Relaxed structures: TiZn on amorphous HfO2

The learned potential PET-MAD made the oxide and the electrode by melting and quenching. DFT then relaxed the atoms toward forces of 0.1 eV/Å.

A periodic stack of oxide and electrode (Hf42O84Ti37Zn37), relaxed in r2SCAN:
200
Lattice="10.5 0 0 0 10.5 0 0 0 26.0174" pbc="T T T"
O 10.467 9.663 0.046
O 8.873 2.601 0.091
Hf 3.911 5.227 0.14
Hf 5.373 10.27 0.12
O 7.042 8.844 0.6
Hf 6.842 6.619 0.825
O 1.209 1.845 1.005
O 0.15 7.354 1.05
O 4.504 9.046 1.385
O 5.531 5.25 1.484
O 0.492 4.289 1.613
O 3.286 3.908 1.655
O 1.922 9.549 1.703
O 8.809 0.21 1.849
O 3.263 6.519 1.752
O 5.915 0.725 1.916
Hf 10.371 9.148 2.12
O 8.384 5.898 2.194
Hf 10.359 5.967 2.43
Hf 6.892 9.357 2.589
Hf 1.781 2.964 2.659
O 6.406 7.419 2.725
Hf 3.276 8.354 2.791
Hf 4.284 5.158 3.139
O 8.746 8.327 3.102
O 1.004 7.49 3.434
O 0.267 0.006 3.546
Hf 4.755 1.236 3.474
O 2.768 1.335 3.459
O 5.084 3.213 3.699
O 4.987 9.658 3.839
Hf 9.061 1.099 3.855
O 0.13 2.66 3.979
O 2.527 4.323 4.102
Hf 7.811 6.653 4.141
O 6.074 5.457 4.304
O 3.865 6.912 4.263
O 7.46 10.479 4.265
O 9.763 5.59 4.352
O 8.013 2.738 4.606
O 2.385 9.258 4.63
Hf 1.471 0.481 5.137
Hf 6.274 3.589 5.349
Hf 9.525 3.92 5.399
O 6.674 7.845 5.405
O 5.331 1.328 5.468
Hf 1.228 7.771 5.493
O 9.724 8.049 5.647
O 9.916 0.733 5.747
Hf 5.941 9.813 5.748
O 7.817 5.051 5.935
Hf 4.993 6.805 5.952
O 2.647 1.899 6.09
Hf 2.609 3.996 6.124
O 4.564 4.789 6.138
O 2.241 6.245 6.448
O 0.654 3.82 6.529
O 4.432 8.627 6.577
O 1.103 9.558 6.769
Hf 9.415 9.559 6.85
O 7.528 10.158 6.929
Ti 4.255 1.603 7.197
Ti 7.916 5.013 7.86
Ti 5.013 4.179 8.025
Zn 6.914 2.561 8.199
Ti 0.202 4.317 8.327
Ti 2.144 6.414 8.39
Ti 4.261 9.278 8.432
Zn 9.903 6.916 8.62
Ti 6.618 10.416 8.637
Ti 1.319 9.109 8.7
Zn 7.223 7.483 8.769
Zn 2.721 3.359 8.91
Zn 4.997 6.593 9.223
Zn 9.007 2.775 9.475
Zn 2.501 0.848 9.609
Zn 8.963 9.077 9.67
Ti 4.954 1.995 9.938
Zn 10.275 0.61 10.153
Ti 6.844 4.261 10.366
Ti 7.477 0.883 10.672
Zn 4.048 4.401 10.703
Ti 0.945 2.968 10.797
Ti 9.683 5.004 10.818
Ti 3.299 7.998 10.772
Zn 0.435 7.737 10.853
Zn 1.774 5.505 11.059
Ti 6.217 8.873 11.091
Zn 7.98 6.968 11.162
Zn 4.358 0.06 11.574
Zn 1.745 10.021 11.675
Ti 5.359 6.259 11.916
Ti 8.564 2.287 12.276
Ti 3.002 2.369 12.444
Ti 8.979 9.585 12.38
Ti 5.609 2.967 12.564
Zn 7.824 4.933 12.825
Zn 0.483 1.385 12.935
Zn 9.68 6.833 13.079
Ti 1.88 7.419 13.094
Ti 0.069 4.237 13.192
Ti 6.539 0.242 13.302
Ti 3.121 4.893 13.323
Ti 4.497 8.258 13.395
Ti 7.12 7.783 13.708
Ti 3.205 0.244 14.04
Zn 0.634 9.738 13.977
Zn 5.84 5.301 14.323
Ti 7.298 3.017 14.666
Ti 8.961 0.694 14.821
Ti 1.61 2.911 14.86
Ti 4.326 3.05 15.08
Zn 0.9 5.957 15.182
Ti 9.391 8.293 15.233
Ti 8.598 5.565 15.422
Ti 3.785 6.366 15.574
Zn 1.915 8.382 15.55
Zn 5.691 0.949 15.745
Zn 7.092 9.495 15.948
Ti 4.441 9.043 15.998
Zn 9.575 3.105 16.073
Zn 0.88 0.183 16.331
Zn 6.426 7.121 16.26
Zn 3.227 1.09 16.669
Zn 5.899 4.703 16.789
Zn 2.875 4.311 16.95
Zn 7.156 2.476 17.126
Zn 9.207 9.75 17.319
Zn 1.146 2.386 17.413
Zn 10.364 7.463 17.537
Ti 0.317 4.925 17.715
Zn 2.273 6.857 17.699
Zn 8.101 6.029 17.909
Zn 2.686 9.361 17.968
Ti 4.862 7.605 18.395
O 6.185 1.632 18.87
Hf 4.593 2.839 19.027
O 8.642 10.236 19.167
O 5.964 8.74 19.531
O 0.403 4.717 19.642
O 3.237 4.225 19.845
O 7.773 6.444 19.82
Hf 6.794 0.047 19.893
O 5.053 6.447 19.894
O 3.246 1.68 20.044
Hf 1.547 3.079 20.071
Hf 10.36 10.22 20.184
O 1.815 9.643 20.44
O 0.156 1.651 20.577
O 5.635 3.757 20.643
Hf 9.501 5.833 20.631
O 10.132 8.101 20.858
Hf 6.551 7.424 21.059
O 8.807 4.038 21.224
O 7.579 1.263 21.318
Hf 4.234 5.233 21.3
Hf 3.377 0.132 21.454
O 5.324 0.14 21.451
Hf 1.598 7.877 21.569
Hf 7.162 3.157 21.793
O 2.464 6.093 21.761
O 7.409 9.182 21.775
O 1.268 3.253 22.098
O 9.979 10.411 22.155
O 8.176 6.753 22.328
O 3.306 8.718 22.308
O 0.071 5.907 22.424
O 5.205 6.768 22.493
Hf 10.214 1.935 22.704
O 3.676 4.127 22.922
Hf 9.187 8.571 22.861
O 2.892 1.13 23.025
Hf 6.792 0.319 23.126
O 5.762 2.17 23.312
Hf 1.637 4.843 23.335
O 0.761 8.357 23.279
O 7.259 4.381 23.388
O 8.287 1.973 23.506
O 10.1 3.723 23.858
Hf 8.968 5.546 23.898
Hf 4.185 7.85 24.011
Hf 3.884 2.503 24.132
O 8.343 9.898 24.144
O 5.393 9.517 24.185
O 2.739 6.351 24.606
O 9.326 7.435 24.578
O 0.296 1.311 24.657
Hf 7.086 3.215 25.022
O 2.275 3.593 24.993
O 0.414 5.505 25.092
O 2.571 8.879 25.112
Hf 0.862 7.532 25.189
O 6.857 1.053 25.401
O 5.118 3.665 25.409
O 5.224 6.766 25.453
O 7.825 5.18 25.635
Hf 8.915 0.569 25.733
O 3.742 0.977 25.687
Hf 0.308 3.314 25.789
Hf 1.872 0.113 25.971

A periodic stack of oxide and electrode (Hf42O84Ti37Zn37), relaxed in r2SCAN:
200
Lattice="10.5 0 0 0 10.5 0 0 0 25.3937" pbc="T T T"
O 0.26 0.815 0.038
O 6.208 8.858 0.092
Hf 4.887 3.147 0.232
Hf 7.092 0.151 0.274
O 8.903 7.956 0.304
O 4.062 1.166 0.415
O 6.652 2.065 0.708
Hf 1.993 7.361 0.944
O 3.33 8.993 0.927
O 0.501 5.833 0.961
O 8.756 10.316 1.353
O 3.408 3.303 1.559
O 9.103 3.147 1.673
O 6.459 6.873 1.763
Hf 5.017 8.33 1.798
O 1.787 0.869 1.935
Hf 10.138 1.291 1.959
O 5.624 4.119 1.964
O 3.561 6.55 1.995
O 5.962 10.148 2.085
O 0.997 8.492 2.236
Hf 9.477 8.466 2.342
Hf 3.666 1.346 2.439
O 8.966 6.462 2.601
Hf 7.121 2.93 2.656
Hf 10.048 4.71 2.686
O 1.553 4.565 3.007
Hf 3.691 4.761 3.015
O 8.153 1.274 3.425
O 10.232 10.376 3.451
O 5.631 1.714 3.557
O 10.463 2.578 3.698
O 7.912 4.475 3.747
Hf 7.1 6.447 3.711
O 7.967 8.644 3.744
O 3.489 10.245 3.772
O 5.45 8.206 3.853
O 3.291 2.691 3.999
Hf 6.719 10.423 3.978
O 5.302 5.401 4.27
Hf 1.457 9.61 4.28
O 10.471 7.908 4.383
O 2.517 7.828 4.743
O 10.355 4.993 4.828
Hf 1.487 3.329 4.852
O 1.635 1.149 5.043
O 2.825 5.089 5.067
Hf 9.604 1.224 5.16
Hf 3.774 1.214 5.532
Hf 1.147 6.476 5.457
O 8.054 6.594 5.455
Hf 4.265 8.552 5.468
O 8.291 2.611 5.726
O 8.055 10.335 5.728
O 5.468 10.381 5.684
Hf 9.022 8.408 5.81
O 0.113 9.966 6.002
Hf 8.574 4.483 6.051
Hf 4.718 5.018 6.237
O 2.863 9.863 6.237
O 4.217 3.004 6.45
O 4.712 7.025 6.588
O 6.625 4.605 6.667
O 10.399 7.296 6.808
Ti 1.497 0.514 7.151
Zn 0.433 2.857 7.324
Ti 6.782 10.434 7.348
Ti 3.088 2.672 7.969
Zn 1.398 5.042 7.965
Zn 6.976 3.681 8.387
Zn 3.893 10.397 8.44
Zn 4.733 7.893 8.511
Zn 7.478 8.138 8.5
Zn 9.679 6.957 8.639
Zn 2.164 7.266 8.79
Zn 9.535 4.001 8.964
Zn 3.678 5.131 9.07
Zn 5.355 1.787 9.225
Zn 10.42 1.472 9.396
Zn 8.775 10.115 9.481
Ti 5.992 9.851 9.914
Zn 1.422 3.516 9.981
Zn 0.696 8.928 10.051
Ti 7.792 2.06 10.286
Ti 2.44 0.694 10.397
Ti 8.077 5.516 10.413
Zn 5.777 4.165 10.479
Zn 6.076 7.283 10.552
Ti 0.51 6.006 10.654
Zn 3.622 3.106 10.761
Ti 3.391 8.551 10.764
Ti 8.781 7.964 11.265
Zn 4.121 5.949 11.374
Ti 10.028 3.164 11.674
Ti 10.27 0.235 11.937
Ti 4.983 1.098 11.883
Zn 7.476 10.478 11.932
Zn 7.365 3.836 12.374
Ti 2.043 4.754 12.61
Zn 5.477 8.957 12.619
Ti 9.528 5.732 12.684
Ti 2.064 2.097 12.82
Ti 0.835 7.984 12.754
Ti 6.82 6.501 13.016
Ti 2.823 10.023 13.045
Ti 4.746 3.962 13.11
Ti 8.523 1.835 13.569
Ti 3.344 7.062 13.647
Ti 8.664 9.288 13.816
Zn 4.258 1.555 14.317
Zn 0.2 3.469 14.279
Zn 6.539 0.329 14.562
Ti 8.313 4.541 14.724
Ti 0.228 0.722 14.788
Ti 9.449 7.076 14.893
Ti 1.141 5.969 15.038
Zn 5.234 5.674 15.19
Ti 1.566 8.773 15.194
Ti 6.18 3.066 15.324
Ti 3.018 3.842 15.259
Ti 4.671 8.877 15.309
Zn 6.991 7.452 15.585
Zn 2.684 0.606 15.946
Ti 8.627 1.889 16.314
Zn 3.241 6.863 16.419
Zn 9.424 9.365 16.355
Zn 5.142 0.824 16.581
Zn 0.917 2.741 16.553
Zn 7.157 5.13 16.904
Zn 9.776 5.248 16.944
Ti 6.874 9.514 17.19
Zn 0.706 7.609 17.337
Zn 4.508 4.497 17.396
Zn 1.872 5.02 17.599
Ti 0.654 0.162 17.705
Ti 3.273 9.166 17.802
Ti 5.562 7.133 17.965
Ti 8.421 7.443 18.012
O 8.819 2.104 18.291
Hf 3.208 1.745 18.642
O 1.205 1.948 18.703
O 5.058 2.591 18.866
Hf 6.983 1.674 19.047
O 7.131 10.106 18.991
O 4.229 7.937 19.405
O 3.6 10.425 19.363
Hf 8.158 5.079 19.453
O 4.735 5.241 19.453
O 6.998 6.956 19.563
O 10.481 10.498 19.587
O 1.793 5.363 19.712
O 9.914 4.142 19.941
Hf 5.382 9.605 19.893
Hf 10.094 2.068 19.973
O 7.029 3.586 20.043
O 9.458 7.072 20.007
Hf 3.372 6.393 20.393
Hf 10.419 8.88 20.638
Hf 5.031 3.586 20.657
O 5.836 0.965 20.788
O 8.392 1.339 20.788
O 3.255 2.464 20.771
Hf 0.264 5.692 20.986
O 1.507 7.544 21.039
Hf 7.498 7.292 21.509
O 5.916 8.705 21.635
O 8.537 5.451 21.69
O 8.739 8.9 21.728
O 0.514 2.22 21.804
O 3.65 4.748 21.755
O 6.081 5.779 22.261
O 3.751 7.281 22.331
Hf 7.122 1.259 22.368
O 6.006 2.989 22.486
Hf 2.336 3.06 22.476
O 1.122 4.764 22.525
O 0.536 9.559 22.498
Hf 7.441 4.396 23.117
O 10.43 7.015 23.098
Hf 1.947 8.063 23.078
O 8.454 2.656 23.194
Hf 4.35 5.588 23.52
O 7.519 7.811 23.557
Hf 5.208 8.827 23.561
O 2.014 1.46 23.71
Hf 10.277 1.709 23.684
O 3.324 9.497 23.686
O 6.051 0.201 23.76
Hf 9.456 8.769 23.812
O 8.62 0.191 23.919
O 3.607 3.748 24.107
Hf 0.203 5.353 24.422
O 2.296 6.435 24.415
O 0.222 3.413 24.521
O 8.598 5.375 24.547
O 6.042 4.744 24.67
O 5.08 7.076 24.661
O 1.062 8.762 24.885
Hf 2.253 0.144 25.245
Hf 7.188 6.768 25.282

A periodic stack of oxide and electrode (Hf42O84Ti37Zn37), relaxed in r2SCAN:
200
Lattice="10.5 0 0 0 10.5 0 0 0 25.4115" pbc="T T T"
Hf 3.756 7.143 0.132
Hf 3.326 10.24 0.093
O 1.472 0.578 0.206
O 6.485 0.793 0.405
Hf 1.516 4.699 0.399
O 10.442 6.373 0.729
Hf 6.925 9.341 0.669
O 7.825 5.296 1.167
O 8.465 2.304 1.311
Hf 0.028 1.364 1.445
O 0.16 3.586 1.415
O 8.131 7.817 1.352
O 5.043 6.246 1.51
O 2.358 6.32 1.522
Hf 0.959 7.986 1.547
O 5.324 2.828 1.582
O 3.009 8.746 1.639
O 3.901 0.554 1.843
O 3.086 3.935 1.78
O 10.443 9.777 2.01
O 5.777 8.631 2.269
Hf 6.731 1.598 2.362
Hf 8.92 4.144 2.4
O 7.715 10.332 2.378
Hf 6.794 6.785 2.514
O 1.646 1.64 2.655
Hf 3.654 2.314 2.922
Hf 3.696 5.605 3.132
Hf 4.18 9.466 3.234
O 0.555 7.611 3.432
O 9.814 1.345 3.573
O 7.661 2.966 3.621
O 7.719 5.423 3.698
Hf 9.095 9.639 3.664
O 5.298 0.939 3.773
O 10.146 4.793 3.92
O 3.325 7.535 3.969
O 4.708 3.755 4.117
O 5.428 6.257 4.103
O 8.177 7.912 4.061
O 2.53 9.972 4.383
Hf 1.158 1.017 4.527
O 2.495 4.997 4.649
O 2.781 2.186 4.813
O 7.892 0.301 5.012
Hf 1.6 8.222 5.045
O 5.201 9.132 5.037
Hf 6.438 4.505 5.134
O 0.129 9.755 5.106
Hf 8.872 6.398 5.218
Hf 8.651 2.163 5.339
Hf 0.82 4.56 5.52
Hf 5.949 0.383 5.761
O 0.185 2.457 5.794
O 8.483 4.298 5.819
O 6.618 2.463 5.856
Hf 4.787 7.335 5.87
O 0.376 6.539 6.016
Hf 3.744 3.343 6.213
O 6.898 6.504 6.159
O 4.705 5.199 6.355
O 2.934 7.791 6.508
O 4.511 1.495 6.761
O 2.016 3.698 7.081
Ti 7.53 7.583 7.672
Ti 8.468 4.339 7.761
Zn 9.35 9.635 7.788
Ti 6.251 2.479 7.878
Ti 0.393 2.799 7.904
Ti 5.791 5.305 8.017
Ti 10.205 6.549 7.961
Zn 6.822 10.143 8.183
Zn 4.109 0.068 8.455
Zn 2.798 8.136 8.47
Zn 0.786 0.503 9.13
Ti 8.677 1.545 9.265
Zn 0.47 8.665 9.392
Zn 4.599 3.554 9.618
Zn 3.798 6.005 9.584
Ti 5.368 8.235 9.627
Zn 1.872 4.313 9.705
Zn 7.89 6.119 9.678
Zn 9.888 4.445 9.92
Zn 2.997 1.816 10.193
Zn 7.987 9.434 10.161
Ti 5.783 0.972 10.318
Ti 7.103 3.461 10.395
Ti 2.821 9.713 10.702
Ti 1.779 6.862 10.797
Ti 0.528 2.227 11.041
Zn 9.659 7.28 10.969
Ti 5.844 5.85 11.172
Ti 3.482 4.466 11.859
Ti 9.993 9.808 11.904
Zn 0.431 5.016 12.141
Ti 7.678 0.853 12.237
Zn 8.335 5.506 12.219
Ti 4.019 7.456 12.165
Zn 5.23 9.706 12.162
Zn 8.924 3.146 12.264
Ti 7.482 8.185 12.376
Zn 1.53 8.468 12.724
Ti 4.22 1.711 12.759
Zn 1.864 0.544 12.915
Ti 6.322 3.553 13.011
Zn 1.689 3.146 13.208
Zn 10.087 1.405 13.611
Zn 4.969 5.632 13.825
Ti 9.898 7.316 13.793
Ti 2.019 6.141 13.95
Ti 3.348 9 14.44
Ti 8.474 9.747 14.384
Ti 5.927 0.118 14.473
Ti 10.031 4.226 14.546
Zn 7.574 5.647 14.57
Zn 3.517 3.799 14.726
Ti 5.932 7.923 14.685
Ti 7.946 2.311 14.846
Zn 0.686 9.754 14.895
Zn 3.493 0.916 15.377
Zn 5.418 2.516 15.43
Ti 1.276 2.178 15.577
Zn 3.825 6.595 15.812
Zn 1.743 4.85 16.341
Zn 10.101 6.213 16.274
Zn 9.574 0.887 16.496
Ti 5.627 4.807 16.549
Zn 7.796 7.324 16.538
Zn 7.206 9.942 16.745
Zn 8.236 4.626 16.766
Zn 9.87 8.794 16.878
Ti 1.763 7.655 16.986
Ti 4.411 8.886 17.001
Ti 1.831 10.484 17.327
Ti 3.347 3.098 17.399
Ti 10.316 3.363 17.439
Zn 4.943 0.916 17.464
Ti 7.331 2.246 17.457
O 4.879 4.58 18.309
O 4.685 8.248 18.766
O 1.68 6.985 18.85
O 1.433 0.183 19.225
O 7.134 2.605 19.329
O 0.277 3.637 19.299
O 7.165 6.592 19.276
O 2.927 3.29 19.448
Hf 5.106 6.373 19.505
Hf 1.806 5.073 19.57
Hf 8.071 4.739 19.716
Hf 5.075 2.937 19.783
Hf 1.106 8.712 19.784
Hf 7.808 8.436 20.044
Hf 1.204 1.941 20.138
O 9.658 8.936 20.079
O 6.905 10.254 20.144
Hf 4.695 9.701 20.263
O 4.146 1.189 20.456
O 6.07 4.717 20.608
O 9.363 5.905 20.632
O 3.525 5.722 20.663
O 9.897 1.457 20.768
Hf 7.923 1.505 20.988
O 5.537 7.84 20.958
O 2.787 9.161 20.988
O 8.235 3.556 21.482
O 1.327 4.76 21.54
O 0.943 7.49 21.623
O 6.001 2.286 21.732
O 2.101 1.944 21.998
O 7.742 8.429 22.034
O 5.119 10.014 22.321
Hf 10.277 5.938 22.408
Hf 4.204 1.378 22.514
Hf 6.659 4.262 22.647
Hf 3.04 5.287 22.717
O 8.041 0.758 22.884
O 4.282 3.66 22.924
Hf 1.95 8.679 22.898
Hf 5.791 8.041 22.961
O 0.342 10.084 23.023
O 5.92 6.05 23.142
O 3.588 7.301 23.223
Hf 8.981 9.38 23.364
O 2.811 10.475 23.462
O 8.602 5.261 23.554
Hf 1.178 1.444 23.774
O 9.894 7.578 23.753
O 1.276 5.49 23.886
O 6.539 3.217 24.403
O 7.352 8.126 24.409
O 4.306 1.451 24.62
O 9.983 2.019 24.64
Hf 7.954 1.695 24.733
O 2.205 3.046 24.765
O 3.61 5.239 24.85
O 2.038 8.368 24.965
O 4.942 8.812 25.029
Hf 8.667 6.56 25.134
Hf 4.447 3.333 25.2
O 8.69 10.212 25.171

A periodic stack of oxide and electrode (Hf42O84Ti37Zn37), relaxed in r2SCAN:
200
Lattice="10.5 0 0 0 10.5 0 0 0 25.5618" pbc="T T T"
O 9.056 8.4 0.061
O 4.732 0.286 0.178
Hf 5.704 4.323 0.156
Hf 3.181 1.788 0.414
Hf 3.569 6.919 0.47
Hf 7.465 7.073 0.543
O 1.227 1.253 0.783
O 7.184 10.255 0.938
O 9.362 6.135 1.138
O 5.562 7.732 1.057
O 9.039 2.905 1.253
O 1.805 6.173 1.399
O 3.261 8.64 1.527
O 0.617 9.304 1.548
Hf 7.287 1.756 1.595
O 7.056 5.322 1.637
O 4.385 5.376 1.58
Hf 5.201 9.635 1.834
O 5.705 3.086 1.932
Hf 9.124 9.545 1.927
O 3.098 3.102 2.003
O 3.441 0.579 2.303
O 7.855 8.057 2.423
Hf 9.143 4.635 2.452
Hf 2.323 4.83 2.795
Hf 2.092 9.717 2.848
O 8.637 0.76 2.876
O 5.945 0.813 2.985
O 0.469 3.77 3.014
Hf 5.8 4.922 3.238
Hf 4.321 2.1 3.507
O 7.675 3.909 3.641
O 4.922 9.006 3.794
O 9.749 9.084 3.943
O 3.9 5.521 4.041
O 9.398 5.981 3.971
O 0.993 0.482 4.171
O 6.256 6.562 4.392
Hf 8.101 7.527 4.375
O 2.399 8.449 4.395
O 2.697 3.121 4.454
Hf 0.751 2.453 4.592
O 5.487 3.423 4.642
O 1.532 5.603 4.639
Hf 8.767 0.293 4.928
Hf 4.285 7.427 4.888
O 3.978 0.826 5.02
O 7.369 9.323 4.989
O 9.294 2.287 5.068
Hf 5.598 10.272 5.479
Hf 7.426 3.201 5.589
Hf 0.758 9.011 5.582
O 7.058 1.215 5.668
Hf 2.828 4.612 5.921
Hf 10.404 5.763 5.918
O 9.337 7.597 5.993
O 0.809 3.704 6.227
O 8.508 4.827 6.241
O 5.124 8.486 6.383
O 3.775 6.288 6.613
O 9.833 10.171 6.598
O 1.096 7.406 6.711
Zn 2.723 0.528 6.811
Zn 4.268 3.23 7.861
Ti 9.791 8.086 7.856
Ti 8.3 4.812 8.14
Ti 5.155 5.763 8.087
Ti 2.286 6.658 8.112
Ti 0.4 0.271 8.236
Ti 0.723 3.661 8.199
Zn 4.834 0.765 8.296
Ti 5.419 8.661 8.329
Zn 8.873 2.271 8.607
Zn 6.483 3.053 8.638
Zn 2.841 9.251 8.824
Zn 2.525 1.99 8.904
Zn 7.457 7.098 8.969
Zn 10.411 5.985 9.052
Zn 6.829 0.593 9.742
Zn 3.308 4.521 9.808
Zn 8.486 9.345 9.751
Ti 0.557 8.66 10.239
Ti 4.091 7.083 10.341
Ti 6.306 5.15 10.536
Zn 2.164 0.339 10.551
Zn 9.77 4.088 10.603
Ti 9.71 1.13 10.744
Zn 4.62 9.996 10.74
Ti 4.804 2.327 10.766
Ti 1.545 6.005 11.123
Ti 7.564 2.747 11.151
Ti 8.975 6.67 11.161
Ti 6.53 8.082 11.244
Ti 1.593 2.799 11.418
Zn 2.597 8.67 12.019
Zn 8.854 9.433 12.289
Ti 6.46 0.591 12.524
Ti 0.804 0.006 12.659
Ti 3.229 4.273 12.735
Ti 3.561 1.211 12.886
Zn 8.016 4.705 12.853
Ti 5.409 6.094 12.943
Zn 0.294 7.739 12.902
Ti 0.217 4.824 13.045
Zn 4.771 8.839 13.115
Zn 5.819 3.31 13.178
Ti 9.112 1.705 13.42
Ti 7.943 7.299 13.628
Ti 2.675 6.696 13.962
Ti 1.262 1.853 14.352
Ti 2.479 9.658 14.714
Zn 7.63 9.948 14.726
Ti 10.262 9.592 14.857
Zn 5.146 0.017 15.083
Ti 1.807 4.362 15.224
Ti 4.567 4.952 15.179
Zn 10.425 6.543 15.168
Ti 7.167 2.058 15.327
Zn 9.671 3.662 15.313
Ti 7.35 5.104 15.37
Ti 5.618 7.661 15.378
Zn 3.76 2.159 15.491
Zn 8.416 8.036 16.18
Ti 9.665 1.165 16.5
Zn 1.734 0.522 16.743
Zn 3.196 6.678 16.718
Zn 5.63 3.345 16.854
Zn 3.745 9.108 16.939
Ti 0.942 8.428 17.097
O 7.962 1.409 17.422
Zn 0.788 2.973 17.423
Zn 9.089 5.951 17.386
Zn 3.226 4.113 17.521
Zn 1.043 5.63 17.473
Zn 5.965 5.924 17.468
Ti 8.322 3.484 17.604
Zn 6.33 8.731 17.649
O 0.619 8.818 19.028
Hf 0.795 0.297 19.411
Hf 7.395 1.251 19.398
O 7.585 3.331 19.422
O 5.814 5.672 19.547
O 5.353 1.269 19.685
O 6.643 9.613 19.747
O 9.236 0.433 19.843
O 3.388 3.949 19.784
Hf 3.882 6.263 19.784
O 3.996 8.213 19.769
O 1.836 5.88 19.899
Hf 0.137 7.048 19.931
O 8.603 7.294 20.099
O 2.769 0.689 20.202
Hf 7.689 5.287 20.309
Hf 4.561 9.915 20.545
Hf 1.377 3.973 20.568
O 9.918 5.062 20.734
O 0.446 2.19 20.933
Hf 4.392 2.578 20.872
Hf 7.527 8.574 21.229
O 0.65 10.227 21.405
O 7.604 1.533 21.489
O 0.833 7.559 21.667
O 6.86 6.728 21.772
Hf 9.584 1.003 21.883
O 3.835 6.351 22
O 2.727 2.825 22.06
O 7.836 4.33 22.123
O 5.647 8.969 22.116
O 4.413 0.89 22.193
O 5.406 3.512 22.246
O 3.102 9.366 22.224
Hf 2.15 0.76 22.267
O 1.207 4.645 22.473
O 8.647 9.663 22.559
Hf 2.334 7.585 22.848
Hf 9.684 4.769 22.873
Hf 7.009 2.619 23.101
Hf 5.602 6.841 23.322
O 9.148 2.59 23.428
O 0.452 0.94 23.571
O 9.581 6.563 23.598
Hf 2.929 4.242 23.688
O 6.555 0.615 23.789
Hf 4.702 10.065 23.779
O 2.737 0.321 24.317
O 4.081 8.071 24.256
O 2.121 6.057 24.41
O 6.725 8.293 24.37
O 4.464 5.509 24.497
O 1.21 8.311 24.492
Hf 7.942 9.851 24.477
O 6.855 5.735 24.646
O 1.84 3.077 24.849
O 4.301 3.055 24.843
O 10.276 4.506 24.873
Hf 0.865 10.149 25.149
Hf 10.331 2.522 25.219
O 6.97 2.816 25.197
Hf 0.181 6.559 25.243
O 9.433 0.426 25.515
